Relaxed structures from a DFT study of Ti on an outer site of S in free-standing monolayer TiS3

They can include metastable forms and reference structures, such as a clean host or a free molecule. Learned potentials proposed many of the starting structures, and made any amorphous part.

A slab (S143Ti49), relaxed in HSE06:
192
Lattice="20.373 0 0 0 20.0266 0 0 0 22" pbc="T T F"
S 3.429 3.573 8.11
S 20.34 3.573 8.11
S 3.408 8.545 8.132
S 20.36 8.545 8.132
S 3.418 16.477 8.14
S 20.35 16.477 8.14
S 0.011 1.546 8.211
S 3.385 1.546 8.211
S 6.786 1.519 8.157
S 10.183 1.493 8.176
S 13.586 1.493 8.176
S 16.982 1.519 8.156
S 6.816 3.546 8.173
S 10.189 3.519 8.175
S 13.58 3.519 8.175
S 16.953 3.546 8.173
S 3.4 6.521 8.152
S 6.803 6.515 8.156
S 10.19 6.502 8.173
S 13.578 6.502 8.172
S 16.966 6.514 8.156
S 20.369 6.521 8.152
S 6.815 8.54 8.158
S 10.195 8.526 8.173
S 13.574 8.527 8.173
S 16.953 8.54 8.158
S 3.398 11.486 8.156
S 6.793 11.484 8.177
S 10.188 11.495 8.174
S 13.581 11.495 8.174
S 16.975 11.485 8.176
S 20.37 11.486 8.156
S 0.001 13.51 8.167
S 3.395 13.51 8.167
S 6.793 13.509 8.168
S 10.187 13.519 8.176
S 13.581 13.519 8.176
S 16.975 13.51 8.167
S 6.802 16.48 8.18
S 10.189 16.498 8.174
S 13.58 16.498 8.174
S 16.966 16.48 8.18
S 6.771 18.505 8.177
S 10.18 18.524 8.171
S 13.588 18.524 8.171
S 16.997 18.505 8.177
S 0.038 18.502 8.255
S 3.358 18.502 8.255
Ti 5.129 2.56 9.633
Ti 18.64 2.559 9.633
Ti 1.698 2.679 9.601
Ti 1.698 7.547 9.624
Ti 5.103 7.54 9.632
Ti 18.666 7.541 9.632
Ti 8.499 2.513 9.667
Ti 11.884 2.506 9.661
Ti 15.269 2.513 9.667
Ti 8.493 7.52 9.657
Ti 11.884 7.514 9.662
Ti 15.276 7.52 9.657
Ti 1.697 12.482 9.653
Ti 5.086 12.495 9.657
Ti 8.486 12.502 9.66
Ti 11.884 12.506 9.662
Ti 15.282 12.502 9.66
Ti 18.683 12.496 9.656
Ti 1.698 17.359 9.67
Ti 5.108 17.472 9.666
Ti 8.495 17.504 9.663
Ti 11.884 17.512 9.659
Ti 15.273 17.504 9.663
Ti 18.661 17.472 9.666
S 5.144 -0.001 10.512
S 8.491 0 10.548
S 11.884 -0.001 10.544
S 15.277 0 10.548
S 18.625 0 10.511
S 1.698 5.101 10.54
S 1.698 9.978 10.547
S 1.698 14.948 10.543
S 8.495 5.007 10.555
S 11.884 5.002 10.555
S 15.274 5.008 10.555
S 5.098 5.051 10.56
S 18.671 5.051 10.56
S 5.078 10.007 10.572
S 8.493 10.012 10.56
S 11.884 10.011 10.561
S 15.276 10.012 10.56
S 18.69 10.007 10.572
S 5.097 14.987 10.557
S 8.492 15.012 10.557
S 11.884 15.018 10.556
S 15.277 15.013 10.557
S 18.672 14.988 10.557
S 1.698 0.221 10.663
S 6.776 2.505 11.415
S 10.185 2.501 11.42
S 13.584 2.502 11.42
S 16.993 2.505 11.415
S 3.423 2.757 11.396
S 20.346 2.757 11.396
S 3.419 7.522 11.373
S 6.792 7.516 11.405
S 10.187 7.508 11.416
S 13.582 7.508 11.416
S 16.976 7.516 11.405
S 20.35 7.522 11.373
S 0 12.495 11.401
S 3.395 12.494 11.402
S 6.789 12.505 11.414
S 10.187 12.514 11.417
S 13.582 12.514 11.417
S 16.979 12.506 11.414
S 0.027 17.401 11.428
S 3.369 17.4 11.428
S 6.79 17.508 11.42
S 10.187 17.521 11.416
S 13.582 17.521 11.416
S 16.978 17.508 11.419
Ti 3.553 19.713 12.241
Ti 20.216 19.714 12.241
Ti 10.194 0.01 12.303
Ti 13.575 0.01 12.303
Ti 6.782 5.037 12.309
Ti 10.185 5.015 12.312
Ti 13.583 5.015 12.312
Ti 16.987 5.037 12.309
Ti 6.764 10.003 12.312
Ti 10.181 10.014 12.317
Ti 13.588 10.014 12.317
Ti 17.004 10.004 12.312
Ti 0.014 14.927 12.334
Ti 3.382 14.927 12.334
Ti 6.787 14.985 12.313
Ti 10.186 15.01 12.313
Ti 13.582 15.01 12.313
Ti 16.981 14.986 12.313
Ti 6.819 20.008 12.313
Ti 16.95 20.008 12.313
Ti 0.048 5.12 12.383
Ti 3.348 5.12 12.384
Ti 0.074 9.931 12.39
Ti 3.321 9.93 12.39
Ti 1.698 1.75 12.632
S 5.006 0.954 13.743
S 18.763 0.954 13.743
S 1.698 6.442 13.692
S 1.697 11.1 13.675
S 8.466 1.004 13.807
S 11.884 1.015 13.801
S 15.303 1.004 13.807
S 1.698 3.77 13.796
S 5.095 4.039 13.805
S 8.484 4 13.787
S 11.885 4 13.799
S 15.285 4 13.787
S 18.674 4.04 13.805
S 8.495 6.024 13.803
S 11.884 6.024 13.797
S 15.274 6.024 13.803
S 5.118 6.06 13.82
S 18.651 6.061 13.819
S 1.698 8.624 13.753
S 5.117 8.981 13.837
S 8.494 8.994 13.792
S 11.885 9 13.799
S 15.276 8.994 13.792
S 18.652 8.983 13.839
S 5.067 11 13.797
S 8.474 11.016 13.804
S 11.884 11.024 13.804
S 15.293 11.017 13.803
S 18.7 11.002 13.796
S 1.697 13.94 13.835
S 5.117 13.962 13.818
S 8.502 13.988 13.795
S 11.884 14 13.796
S 15.267 13.989 13.795
S 18.652 13.963 13.817
S 1.698 16.003 13.761
S 5.072 15.986 13.787
S 8.475 16.012 13.803
S 11.884 16.025 13.802
S 15.293 16.013 13.803
S 18.696 15.986 13.788
S 8.535 19.006 13.779
S 11.884 19.016 13.78
S 15.234 19.006 13.779
S 1.698 19.787 13.85
S 5.206 18.961 13.89
S 18.563 18.962 13.889

A slab (S143Ti49, charge -1, net moment 1 μB), relaxed in r2SCAN+rVV10:
192
Lattice="20.407 0 0 0 20.027 0 0 0 22" pbc="T T F"
S 6.788 1.509 8.129
S 17.021 1.509 8.129
S 3.425 3.563 8.093
S 20.384 3.563 8.093
S 3.407 8.54 8.141
S 20.401 8.54 8.141
S 0.021 1.53 8.166
S 3.381 1.53 8.167
S 10.196 1.482 8.155
S 13.612 1.482 8.155
S 6.827 3.545 8.151
S 10.207 3.516 8.157
S 13.601 3.517 8.157
S 16.981 3.545 8.15
S 0.003 6.505 8.161
S 3.401 6.504 8.162
S 6.806 6.501 8.156
S 10.205 6.489 8.165
S 13.606 6.489 8.165
S 17.004 6.501 8.157
S 6.818 8.537 8.158
S 10.208 8.524 8.166
S 13.599 8.525 8.166
S 16.99 8.537 8.158
S 0.006 11.49 8.166
S 3.398 11.49 8.167
S 6.796 11.483 8.175
S 10.203 11.487 8.167
S 13.609 11.487 8.167
S 17.015 11.483 8.175
S 0.001 13.525 8.174
S 3.4 13.524 8.173
S 6.802 13.518 8.172
S 10.203 13.522 8.173
S 13.605 13.522 8.172
S 17.006 13.518 8.172
S 0.007 16.495 8.175
S 3.396 16.494 8.175
S 6.797 16.481 8.165
S 10.203 16.49 8.155
S 13.607 16.49 8.155
S 17.013 16.481 8.165
S 0.026 18.531 8.239
S 3.378 18.53 8.238
S 6.791 18.517 8.173
S 10.2 18.526 8.16
S 13.61 18.527 8.16
S 17.019 18.517 8.173
Ti 1.701 2.632 9.625
Ti 5.12 2.55 9.627
Ti 18.688 2.55 9.626
Ti 8.502 2.505 9.664
Ti 11.904 2.496 9.659
Ti 15.307 2.506 9.664
Ti 1.701 7.531 9.654
Ti 5.106 7.529 9.651
Ti 8.504 7.51 9.667
Ti 11.905 7.505 9.669
Ti 15.306 7.511 9.667
Ti 18.703 7.529 9.651
Ti 1.701 12.496 9.681
Ti 5.092 12.501 9.678
Ti 8.499 12.5 9.673
Ti 11.905 12.502 9.671
Ti 15.31 12.5 9.673
Ti 18.718 12.501 9.678
Ti 1.701 17.455 9.711
Ti 5.117 17.49 9.677
Ti 8.509 17.502 9.666
Ti 11.905 17.509 9.66
Ti 15.3 17.502 9.666
Ti 18.693 17.49 9.677
S 18.666 -0.002 10.515
S 5.142 20.025 10.515
S 8.501 20.018 10.547
S 11.904 20.017 10.546
S 15.307 20.018 10.547
S 5.097 5.042 10.575
S 8.505 5.005 10.558
S 11.905 5 10.556
S 15.304 5.005 10.557
S 18.712 5.042 10.574
S 1.701 5.066 10.574
S 1.701 9.983 10.567
S 5.085 10.007 10.586
S 8.505 10.007 10.569
S 11.904 10.006 10.567
S 15.304 10.007 10.568
S 18.724 10.007 10.586
S 1.701 14.984 10.579
S 5.101 14.991 10.577
S 8.505 15.006 10.564
S 11.905 15.011 10.56
S 15.305 15.006 10.564
S 18.709 14.991 10.577
S 1.701 0.138 10.654
S 6.802 2.499 11.424
S 10.205 2.496 11.427
S 13.604 2.496 11.427
S 17.007 2.5 11.424
S 3.474 2.691 11.416
S 20.334 2.691 11.415
S 3.424 7.516 11.407
S 6.803 7.511 11.429
S 10.204 7.503 11.433
S 13.605 7.504 11.433
S 17.006 7.511 11.429
S 20.386 7.516 11.407
S 0.004 12.501 11.438
S 3.398 12.501 11.438
S 6.803 12.503 11.439
S 10.205 12.509 11.436
S 13.605 12.509 11.436
S 17.007 12.503 11.439
S 6.809 17.504 11.438
S 10.205 17.516 11.43
S 13.604 17.516 11.43
S 17.001 17.505 11.439
S 0.005 17.425 11.477
S 3.399 17.424 11.478
Ti 3.564 19.725 12.247
Ti 20.245 19.727 12.247
Ti 10.211 0.007 12.316
Ti 13.598 0.007 12.316
Ti 6.794 5.019 12.323
Ti 10.203 5.003 12.321
Ti 13.607 5.003 12.321
Ti 17.016 5.02 12.323
Ti 6.776 9.999 12.33
Ti 10.198 10.007 12.33
Ti 13.611 10.007 12.33
Ti 17.033 10 12.33
Ti 6.802 14.989 12.333
Ti 10.205 15.011 12.327
Ti 13.605 15.011 12.327
Ti 17.007 14.989 12.333
Ti 6.837 20.003 12.323
Ti 16.973 20.003 12.323
Ti 0.048 5.094 12.42
Ti 3.354 5.094 12.42
Ti 0.071 9.941 12.415
Ti 3.331 9.941 12.415
Ti 0.013 14.945 12.371
Ti 3.389 14.944 12.371
Ti 1.7 1.853 12.633
S 1.702 6.434 13.74
S 1.701 11.116 13.723
S 5.019 0.945 13.772
S 18.79 0.946 13.772
S 8.478 1.007 13.836
S 11.904 1.017 13.831
S 15.331 1.007 13.837
S 5.108 4.016 13.849
S 8.502 3.983 13.816
S 11.905 3.984 13.824
S 15.308 3.983 13.815
S 18.7 4.016 13.848
S 8.512 6.017 13.83
S 11.904 6.019 13.823
S 15.296 6.018 13.831
S 1.7 8.645 13.796
S 8.508 8.983 13.827
S 11.905 8.989 13.831
S 15.303 8.983 13.826
S 5.085 11.003 13.841
S 8.492 11.017 13.836
S 11.904 11.023 13.834
S 15.316 11.017 13.836
S 18.724 11.004 13.841
S 8.52 13.985 13.831
S 11.905 13.995 13.828
S 15.291 13.985 13.83
S 1.701 16.037 13.81
S 5.093 15.988 13.843
S 8.495 16.02 13.834
S 11.904 16.03 13.832
S 15.314 16.02 13.835
S 18.716 15.989 13.842
S 8.546 18.998 13.813
S 11.905 19.008 13.809
S 15.263 18.998 13.812
S 1.702 19.854 13.84
S 1.7 3.767 13.904
S 5.133 6.047 13.86
S 18.676 6.047 13.859
S 5.122 8.973 13.871
S 18.687 8.974 13.871
S 1.701 13.957 13.893
S 5.129 13.955 13.854
S 18.681 13.956 13.855
S 5.192 18.944 13.906
S 18.617 18.946 13.907

A slab (S143Ti49, charge -1, net moment 1 μB), relaxed in HSE06:
192
Lattice="20.373 0 0 0 20.0266 0 0 0 22" pbc="T T F"
S 3.441 3.565 8.074
S 20.327 3.565 8.075
S 0.022 1.545 8.188
S 3.375 1.546 8.188
S 6.767 1.523 8.168
S 10.176 1.492 8.189
S 13.592 1.492 8.189
S 17.002 1.523 8.168
S 6.823 3.547 8.192
S 10.191 3.517 8.196
S 13.578 3.517 8.196
S 16.947 3.546 8.193
S 0.004 6.513 8.208
S 3.392 6.513 8.209
S 6.793 6.514 8.191
S 10.187 6.5 8.202
S 13.582 6.5 8.202
S 16.976 6.514 8.192
S 3.404 8.539 8.175
S 6.81 8.541 8.198
S 10.192 8.526 8.205
S 13.577 8.526 8.205
S 16.959 8.541 8.198
S 20.364 8.539 8.176
S 0.001 11.486 8.205
S 3.394 11.486 8.205
S 6.788 11.485 8.216
S 10.186 11.493 8.209
S 13.583 11.493 8.209
S 16.981 11.484 8.216
S 0.001 13.511 8.208
S 3.395 13.511 8.208
S 6.792 13.511 8.209
S 10.186 13.518 8.212
S 13.582 13.518 8.212
S 16.977 13.51 8.209
S 3.404 16.484 8.195
S 6.792 16.482 8.211
S 10.185 16.496 8.201
S 13.583 16.496 8.201
S 16.976 16.482 8.211
S 20.364 16.484 8.195
S 6.771 18.509 8.212
S 10.18 18.523 8.2
S 13.588 18.523 8.2
S 16.996 18.509 8.211
S 0.034 18.511 8.288
S 3.361 18.511 8.289
Ti 5.07 2.57 9.637
Ti 18.699 2.568 9.637
Ti 8.475 2.509 9.685
Ti 11.884 2.5 9.677
Ti 15.293 2.509 9.685
Ti 1.698 2.678 9.656
Ti 1.698 7.542 9.679
Ti 5.096 7.537 9.676
Ti 8.487 7.516 9.69
Ti 11.884 7.509 9.692
Ti 15.281 7.515 9.69
Ti 18.673 7.536 9.677
Ti 1.698 12.488 9.702
Ti 5.082 12.498 9.702
Ti 8.484 12.501 9.699
Ti 11.884 12.504 9.698
Ti 15.285 12.501 9.699
Ti 18.686 12.498 9.702
Ti 1.697 17.398 9.726
Ti 5.102 17.481 9.704
Ti 8.49 17.505 9.693
Ti 11.884 17.512 9.686
Ti 15.278 17.505 9.692
Ti 18.666 17.481 9.704
S 5.128 20.006 10.542
S 18.639 20.006 10.541
S 8.49 5.012 10.579
S 11.884 5.005 10.578
S 15.279 5.011 10.579
S 1.697 5.105 10.589
S 5.086 5.06 10.59
S 18.683 5.058 10.591
S 1.698 9.982 10.597
S 5.074 10.011 10.617
S 8.49 10.013 10.597
S 11.884 10.011 10.595
S 15.278 10.013 10.597
S 18.695 10.01 10.617
S 1.697 14.959 10.591
S 5.094 14.987 10.599
S 8.49 15.009 10.591
S 11.884 15.015 10.588
S 15.278 15.009 10.591
S 18.674 14.987 10.599
S 8.486 20.018 10.569
S 11.884 20.018 10.565
S 15.282 20.018 10.569
S 1.699 0.166 10.696
S 6.79 2.503 11.423
S 10.189 2.499 11.431
S 13.579 2.499 11.431
S 16.979 2.502 11.423
S 3.477 2.733 11.421
S 20.293 2.729 11.423
S 3.419 7.528 11.424
S 6.793 7.518 11.441
S 10.187 7.508 11.445
S 13.582 7.508 11.445
S 16.976 7.517 11.442
S 20.349 7.527 11.424
S 0.002 12.5 11.447
S 3.394 12.5 11.447
S 10.187 17.517 11.442
S 13.581 17.517 11.442
S 6.79 12.506 11.454
S 10.187 12.513 11.452
S 13.581 12.513 11.452
S 16.978 12.506 11.454
S 0.02 17.402 11.478
S 3.376 17.399 11.478
S 6.792 17.503 11.452
S 16.976 17.504 11.452
Ti 10.191 0.012 12.32
Ti 13.577 0.012 12.32
Ti 6.776 5.028 12.33
Ti 10.183 5.007 12.33
Ti 13.586 5.007 12.33
Ti 16.993 5.028 12.331
Ti 6.762 10.002 12.349
Ti 10.18 10.011 12.348
Ti 13.589 10.011 12.348
Ti 17.007 10.002 12.349
Ti 6.786 14.988 12.348
Ti 10.185 15.012 12.342
Ti 13.583 15.012 12.342
Ti 16.982 14.988 12.348
Ti 3.538 19.719 12.282
Ti 20.23 19.726 12.28
Ti 6.811 20.008 12.331
Ti 16.957 20.008 12.331
Ti 0.049 5.111 12.418
Ti 3.347 5.112 12.418
Ti 0.078 9.932 12.44
Ti 3.318 9.932 12.44
Ti 0.015 14.933 12.376
Ti 3.381 14.932 12.377
Ti 1.701 1.799 12.614
S 1.698 6.443 13.748
S 1.698 11.112 13.721
S 5.018 0.956 13.763
S 8.465 1.007 13.822
S 11.884 1.018 13.819
S 15.302 1.007 13.822
S 18.749 0.957 13.763
S 1.699 3.788 13.837
S 5.098 4.035 13.838
S 8.484 3.991 13.806
S 11.884 3.992 13.819
S 15.284 3.991 13.807
S 18.671 4.035 13.839
S 8.497 6.016 13.826
S 11.884 6.017 13.818
S 15.271 6.016 13.827
S 1.698 8.607 13.798
S 8.495 8.99 13.827
S 11.884 8.996 13.832
S 15.273 8.99 13.827
S 5.072 11.003 13.841
S 8.478 11.014 13.841
S 11.884 11.021 13.838
S 15.291 11.014 13.841
S 18.697 11.003 13.841
S 8.504 13.99 13.829
S 11.884 14.002 13.827
S 15.264 13.99 13.829
S 1.698 16.01 13.805
S 5.077 15.988 13.83
S 8.478 16.016 13.836
S 11.884 16.028 13.833
S 15.29 16.016 13.836
S 18.691 15.989 13.83
S 8.533 19.009 13.802
S 11.884 19.018 13.8
S 15.235 19.008 13.802
S 5.124 6.057 13.851
S 18.644 6.057 13.852
S 5.12 8.982 13.883
S 18.649 8.982 13.883
S 1.697 13.944 13.88
S 5.12 13.963 13.857
S 18.649 13.964 13.857
S 5.202 18.963 13.926
S 18.568 18.964 13.924
S 1.698 19.875 13.903

A slab (S143Ti49, charge -2), relaxed in r2SCAN+rVV10:
192
Lattice="20.407 0 0 0 20.027 0 0 0 22" pbc="T T F"
S 6.787 1.524 8.025
S 17.022 1.524 8.025
S 0.022 1.512 8.06
S 3.38 1.511 8.061
S 10.195 1.484 8.066
S 13.614 1.484 8.067
S 0.006 3.541 8.051
S 3.397 3.54 8.05
S 10.202 3.519 8.072
S 13.609 3.519 8.072
S 6.806 3.558 8.079
S 17.004 3.558 8.079
S 0.009 6.485 8.118
S 3.394 6.484 8.12
S 6.797 6.494 8.093
S 10.201 6.484 8.093
S 13.609 6.485 8.093
S 17.013 6.494 8.093
S 0.004 8.522 8.097
S 3.397 8.52 8.095
S 6.802 8.531 8.103
S 10.202 8.521 8.095
S 13.606 8.521 8.095
S 17.007 8.531 8.103
S 0.007 11.481 8.093
S 3.398 11.48 8.094
S 6.796 11.48 8.089
S 10.203 11.48 8.084
S 13.608 11.48 8.084
S 17.015 11.48 8.089
S 0 13.517 8.086
S 3.401 13.516 8.085
S 6.801 13.516 8.093
S 10.203 13.516 8.088
S 13.606 13.516 8.088
S 17.007 13.516 8.093
S 0 16.48 8.074
S 3.401 16.479 8.075
S 6.798 16.478 8.065
S 10.204 16.483 8.063
S 13.604 16.483 8.063
S 17.01 16.478 8.065
S 0 18.516 8.078
S 3.405 18.515 8.078
S 6.8 18.514 8.07
S 10.203 18.52 8.06
S 13.608 18.52 8.059
S 17.01 18.514 8.069
Ti 5.11 2.531 9.55
Ti 1.701 2.535 9.592
Ti 8.495 2.504 9.581
Ti 11.905 2.494 9.574
Ti 15.315 2.504 9.581
Ti 18.699 2.53 9.55
Ti 1.701 7.514 9.619
Ti 5.099 7.516 9.603
Ti 8.501 7.504 9.601
Ti 11.905 7.501 9.597
Ti 15.309 7.504 9.601
Ti 18.71 7.516 9.603
Ti 1.701 12.503 9.604
Ti 5.093 12.502 9.599
Ti 8.501 12.498 9.593
Ti 11.905 12.499 9.591
Ti 15.309 12.498 9.593
Ti 18.717 12.502 9.599
Ti 1.702 17.496 9.567
Ti 5.114 17.493 9.577
Ti 8.512 17.498 9.571
Ti 11.905 17.505 9.569
Ti 15.298 17.498 9.571
Ti 18.696 17.493 9.576
S 5.173 -0.001 10.391
S 18.637 -0.001 10.391
S 8.505 20.014 10.448
S 15.305 20.014 10.448
S 5.063 5.019 10.539
S 8.496 5 10.486
S 11.905 4.995 10.478
S 15.313 5 10.486
S 18.746 5.019 10.539
S 1.701 9.989 10.502
S 5.087 10.007 10.516
S 8.503 10.001 10.496
S 11.905 9.999 10.492
S 15.306 10.001 10.496
S 18.723 10.007 10.516
S 1.701 14.996 10.491
S 5.099 15 10.49
S 8.505 15.001 10.477
S 11.905 15.005 10.474
S 15.305 15.001 10.477
S 18.71 15 10.49
S 1.702 20.014 10.475
S 11.905 20.013 10.452
S 1.701 5.019 10.565
S 6.813 2.494 11.346
S 10.207 2.491 11.341
S 13.603 2.491 11.341
S 16.996 2.494 11.347
S 6.81 17.499 11.342
S 10.205 17.508 11.34
S 13.604 17.508 11.34
S 16.999 17.499 11.342
S 3.496 2.517 11.372
S 20.314 2.514 11.373
S 3.423 7.525 11.368
S 6.803 7.502 11.367
S 10.205 7.497 11.361
S 13.605 7.497 11.361
S 17.007 7.502 11.367
S 20.386 7.525 11.368
S 0.004 12.51 11.362
S 3.399 12.51 11.362
S 6.803 12.501 11.359
S 10.205 12.502 11.356
S 13.604 12.502 11.356
S 17.007 12.501 11.359
S 0.019 17.461 11.373
S 3.382 17.461 11.374
Ti 3.597 19.785 12.081
Ti 20.213 19.787 12.082
Ti 10.205 4.988 12.243
Ti 13.605 4.988 12.243
Ti 6.804 14.991 12.247
Ti 10.206 15.004 12.242
Ti 13.604 15.004 12.242
Ti 17.005 14.991 12.247
Ti 6.866 19.975 12.228
Ti 10.217 20.007 12.227
Ti 13.593 20.007 12.227
Ti 16.943 19.975 12.228
Ti 6.796 5.01 12.255
Ti 17.013 5.01 12.255
Ti 0.058 9.98 12.333
Ti 3.344 9.98 12.333
Ti 6.783 10.005 12.258
Ti 10.2 10.003 12.255
Ti 13.609 10.003 12.255
Ti 17.027 10.005 12.258
Ti 0.012 14.97 12.278
Ti 3.391 14.97 12.279
Ti 0.052 5.133 12.398
Ti 3.351 5.132 12.398
Ti 1.702 2.105 12.659
S 1.701 0.088 13.726
S 5.082 0.923 13.676
S 18.726 0.922 13.677
S 8.509 0.994 13.736
S 11.905 1 13.735
S 15.301 0.994 13.736
S 11.905 6.007 13.744
S 1.701 6.494 13.671
S 1.701 11.141 13.667
S 8.501 16.021 13.745
S 11.904 16.025 13.747
S 15.308 16.021 13.745
S 1.701 16.077 13.717
S 11.904 18.991 13.738
S 5.092 4.017 13.792
S 8.492 3.976 13.752
S 11.905 3.971 13.751
S 15.318 3.976 13.752
S 18.718 4.017 13.792
S 5.163 6.049 13.825
S 8.528 6.011 13.754
S 15.281 6.012 13.754
S 18.646 6.049 13.826
S 1.702 8.773 13.753
S 5.112 8.985 13.791
S 8.502 8.986 13.761
S 11.904 8.985 13.761
S 15.307 8.987 13.762
S 18.698 8.984 13.79
S 5.1 11.017 13.779
S 8.503 11.021 13.759
S 11.905 11.021 13.758
S 15.307 11.022 13.759
S 18.709 11.017 13.78
S 1.701 14.006 13.821
S 5.117 13.96 13.76
S 8.512 13.986 13.755
S 11.905 13.989 13.75
S 15.297 13.986 13.756
S 18.693 13.96 13.759
S 5.103 15.994 13.767
S 18.706 15.994 13.768
S 5.103 18.917 13.764
S 18.707 18.917 13.763
S 8.521 18.983 13.751
S 15.288 18.983 13.751
S 1.701 3.894 13.975

A slab (S143Ti49, charge -2), relaxed in r2SCAN+rVV10:
192
Lattice="20.407 0 0 0 20.027 0 0 0 22" pbc="T T F"
S 3.407 3.571 8.045
S 13.607 1.482 8.135
S 17.028 1.501 8.139
S 6.835 3.536 8.148
S 13.611 3.518 8.136
S 6.805 6.506 8.126
S 10.205 6.479 8.143
S 13.604 6.478 8.148
S 17.001 6.484 8.143
S 20.403 6.504 8.132
S 3.395 8.541 8.099
S 6.825 8.544 8.122
S 10.216 8.515 8.137
S 13.604 8.514 8.146
S 16.99 8.522 8.142
S 20.381 8.541 8.124
S 0.002 11.492 8.12
S 3.4 11.499 8.119
S 6.8 11.486 8.129
S 10.206 11.473 8.132
S 13.61 11.475 8.129
S 17.013 11.47 8.141
S 3.398 13.535 8.143
S 6.803 13.523 8.14
S 10.206 13.509 8.129
S 13.605 13.511 8.134
S 17.003 13.506 8.128
S 20.402 13.528 8.136
S 0.012 16.499 8.107
S 3.424 16.517 8.121
S 6.793 16.492 8.122
S 10.214 16.467 8.106
S 13.61 16.481 8.099
S 17.008 16.461 8.113
S 10.204 18.504 8.093
S 13.607 18.518 8.107
S 17.012 18.498 8.09
S 0.032 1.497 8.184
S 3.406 1.54 8.206
S 6.789 1.498 8.153
S 10.184 1.48 8.157
S 10.199 3.515 8.153
S 17.02 3.536 8.168
S 20.38 3.536 8.157
S 3.396 6.505 8.153
S 0.042 18.536 8.194
S 6.768 18.528 8.174
S 3.374 18.549 8.293
Ti 11.907 2.496 9.644
Ti 15.306 2.501 9.648
Ti 1.709 2.623 9.643
Ti 5.126 2.591 9.631
Ti 1.687 7.544 9.631
Ti 5.108 7.549 9.62
Ti 8.505 7.512 9.641
Ti 18.701 7.517 9.642
Ti 1.696 12.497 9.641
Ti 5.094 12.501 9.642
Ti 8.503 12.496 9.636
Ti 11.907 12.493 9.636
Ti 15.31 12.493 9.638
Ti 18.715 12.501 9.642
Ti 8.526 17.477 9.611
Ti 11.914 17.494 9.612
Ti 15.303 17.493 9.611
Ti 18.69 17.482 9.616
Ti 8.499 2.501 9.676
Ti 18.703 2.5 9.667
Ti 11.905 7.497 9.651
Ti 15.305 7.5 9.653
Ti 1.683 17.413 9.68
Ti 5.12 17.472 9.69
S 18.64 19.997 10.449
S 11.903 4.994 10.544
S 15.306 4.998 10.549
S 5.12 5.087 10.545
S 1.695 9.997 10.533
S 5.087 10.018 10.549
S 8.508 10.007 10.537
S 11.906 9.999 10.539
S 15.303 10.001 10.543
S 1.692 14.968 10.54
S 8.509 14.991 10.527
S 11.91 15 10.518
S 15.305 15 10.519
S 18.709 15 10.531
S 8.547 19.987 10.49
S 11.915 20.009 10.505
S 15.302 20.011 10.503
S 5.106 0.014 10.647
S 8.502 5 10.551
S 18.725 5.013 10.588
S 1.653 5.091 10.564
S 18.719 10.009 10.558
S 5.106 14.982 10.551
S 1.849 0.247 10.778
S 3.453 2.888 11.307
S 10.204 2.486 11.423
S 13.606 2.492 11.411
S 17.009 2.49 11.424
S 6.809 7.526 11.397
S 10.203 7.5 11.41
S 13.603 7.498 11.416
S 17.004 7.506 11.415
S 20.38 7.534 11.395
S 3.416 7.552 11.372
S 3.396 12.498 11.397
S 6.807 12.5 11.401
S 10.208 12.501 11.4
S 13.606 12.502 11.401
S 17.006 12.504 11.402
S 20.405 12.507 11.399
S 3.369 17.322 11.448
S 6.851 17.468 11.398
S 10.219 17.498 11.384
S 13.609 17.507 11.382
S 16.998 17.504 11.384
S 20.399 17.506 11.404
S 0.019 2.539 11.513
S 6.772 2.477 11.462
Ti 6.949 19.925 12.242
Ti 20.234 19.943 12.184
Ti 10.251 0.002 12.283
Ti 13.605 0.002 12.28
Ti 6.786 5.04 12.321
Ti 10.199 4.998 12.309
Ti 13.606 4.997 12.307
Ti 17.019 5.018 12.316
Ti 6.775 10.009 12.299
Ti 10.197 10.005 12.3
Ti 13.61 10.004 12.303
Ti 17.031 10.005 12.303
Ti 0.011 14.97 12.322
Ti 6.802 14.979 12.314
Ti 10.208 14.999 12.288
Ti 13.608 15.005 12.284
Ti 17.009 14.998 12.286
Ti 16.955 20.014 12.281
Ti 0.042 5.113 12.425
Ti 3.35 5.166 12.394
Ti 0.067 9.965 12.383
Ti 3.333 9.97 12.38
Ti 3.393 14.93 12.358
Ti 3.744 19.426 12.484
Ti 2.157 1.758 12.865
S 1.697 6.474 13.737
S 1.699 11.15 13.688
S 8.402 0.962 13.827
S 11.887 1.003 13.819
S 15.309 1.001 13.811
S 18.747 0.966 13.781
S 1.672 3.838 13.831
S 8.489 3.985 13.807
S 11.902 3.979 13.813
S 15.307 3.982 13.81
S 18.701 4.024 13.846
S 5.055 4.082 13.842
S 8.523 6.02 13.826
S 11.905 6.015 13.811
S 15.289 6.018 13.82
S 5.16 6.134 13.801
S 1.7 8.688 13.779
S 5.112 8.996 13.845
S 8.499 8.985 13.795
S 11.902 8.987 13.806
S 15.305 8.988 13.806
S 18.692 8.985 13.84
S 5.092 11.031 13.802
S 8.498 11.019 13.808
S 11.904 11.022 13.805
S 15.311 11.022 13.807
S 18.716 11.017 13.819
S 5.118 13.937 13.816
S 8.525 13.972 13.801
S 11.913 13.988 13.792
S 15.3 13.987 13.792
S 18.685 13.97 13.802
S 1.692 16.039 13.781
S 5.117 15.992 13.83
S 8.505 16.008 13.806
S 11.906 16.024 13.791
S 15.31 16.023 13.79
S 18.71 16.005 13.805
S 8.654 18.969 13.789
S 11.954 18.994 13.773
S 15.285 18.99 13.777
S 18.63 18.961 13.78
S 1.57 19.557 13.752
S 18.662 6.057 13.868
S 1.682 13.955 13.854
S 5.404 18.896 13.855
S 4.048 1.465 13.955
